Relaxed crystal structures

Tl2MnCl5 (P4/mmm), relaxed in r2SCAN+U:
{"group": "P4/mmm", "cell": {"a": 6.832, "c": 5.025}, "sites": [["Tl", "2e", 0, 0.5, 0.5], ["Mn", "1a", 0, 0, 0], ["Cl", "1b", 0, 0, 0.5], ["Cl", "4j", 0.2401, 0.2401, 0]]}

Rb2NiMnCl6 (P4/mmm), relaxed in r2SCAN+U:
{"group": "P4/mmm", "cell": {"a": 4.971, "c": 9.908}, "sites": [["Rb", "2h", 0.5, 0.5, 0.2578], ["Mn", "1a", 0, 0, 0], ["Ni", "1b", 0, 0, 0.5], ["Cl", "2f", 0, 0.5, 0], ["Cl", "2e", 0, 0.5, 0.5], ["Cl", "2g", 0, 0, 0.2592]]}

CsMnCl3 (Pm-3m), relaxed in r2SCAN+U:
{"group": "Pm-3m", "cell": {"a": 5.132}, "sites": [["Cs", "1b", 0.5, 0.5, 0.5], ["Mn", "1a", 0, 0, 0], ["Cl", "3d", 0.5, 0, 0]]}

Cs2MnPdCl6 (P4/mmm), relaxed in r2SCAN+U:
{"group": "P4/mmm", "cell": {"a": 5.075, "c": 10.134}, "sites": [["Cs", "2h", 0.5, 0.5, 0.2553], ["Mn", "1a", 0, 0, 0], ["Pd", "1b", 0, 0, 0.5], ["Cl", "2f", 0, 0.5, 0], ["Cl", "2e", 0, 0.5, 0.5], ["Cl", "2g", 0, 0, 0.2533]]}

Cs2MnPdCl6 (P4/mmm), relaxed in r2SCAN+U:
{"group": "P4/mmm", "cell": {"a": 7.194, "c": 5.071}, "sites": [["Cs", "2e", 0, 0.5, 0.5], ["Mn", "1a", 0, 0, 0], ["Pd", "1c", 0.5, 0.5, 0], ["Cl", "1b", 0, 0, 0.5], ["Cl", "1d", 0.5, 0.5, 0.5], ["Cl", "4j", 0.2491, 0.2491, 0]]}

Rb2NiMnCl6 (P4/mmm), relaxed in r2SCAN+U:
{"group": "P4/mmm", "cell": {"a": 7.006, "c": 4.973}, "sites": [["Rb", "2e", 0, 0.5, 0.5], ["Mn", "1a", 0, 0, 0], ["Ni", "1c", 0.5, 0.5, 0], ["Cl", "1b", 0, 0, 0.5], ["Cl", "1d", 0.5, 0.5, 0.5], ["Cl", "4j", 0.2559, 0.2559, 0]]}

KMnCl3 (P4/mbm), relaxed in r2SCAN+U:
{"group": "P4/mbm", "cell": {"a": 6.98, "c": 5.14}, "sites": [["K", "2c", 0, 0.5, 0.5], ["Mn", "2a", 0, 0, 0], ["Cl", "2b", 0, 0, 0.5], ["Cl", "4g", 0.1941, 0.6941, 0]]}

Tl2NiMnCl6 (P4/mmm), relaxed in r2SCAN+U:
{"group": "P4/mmm", "cell": {"a": 6.967, "c": 4.941}, "sites": [["Tl", "2e", 0, 0.5, 0.5], ["Mn", "1a", 0, 0, 0], ["Ni", "1c", 0.5, 0.5, 0], ["Cl", "1b", 0, 0, 0.5], ["Cl", "1d", 0.5, 0.5, 0.5], ["Cl", "4j", 0.2559, 0.2559, 0]]}
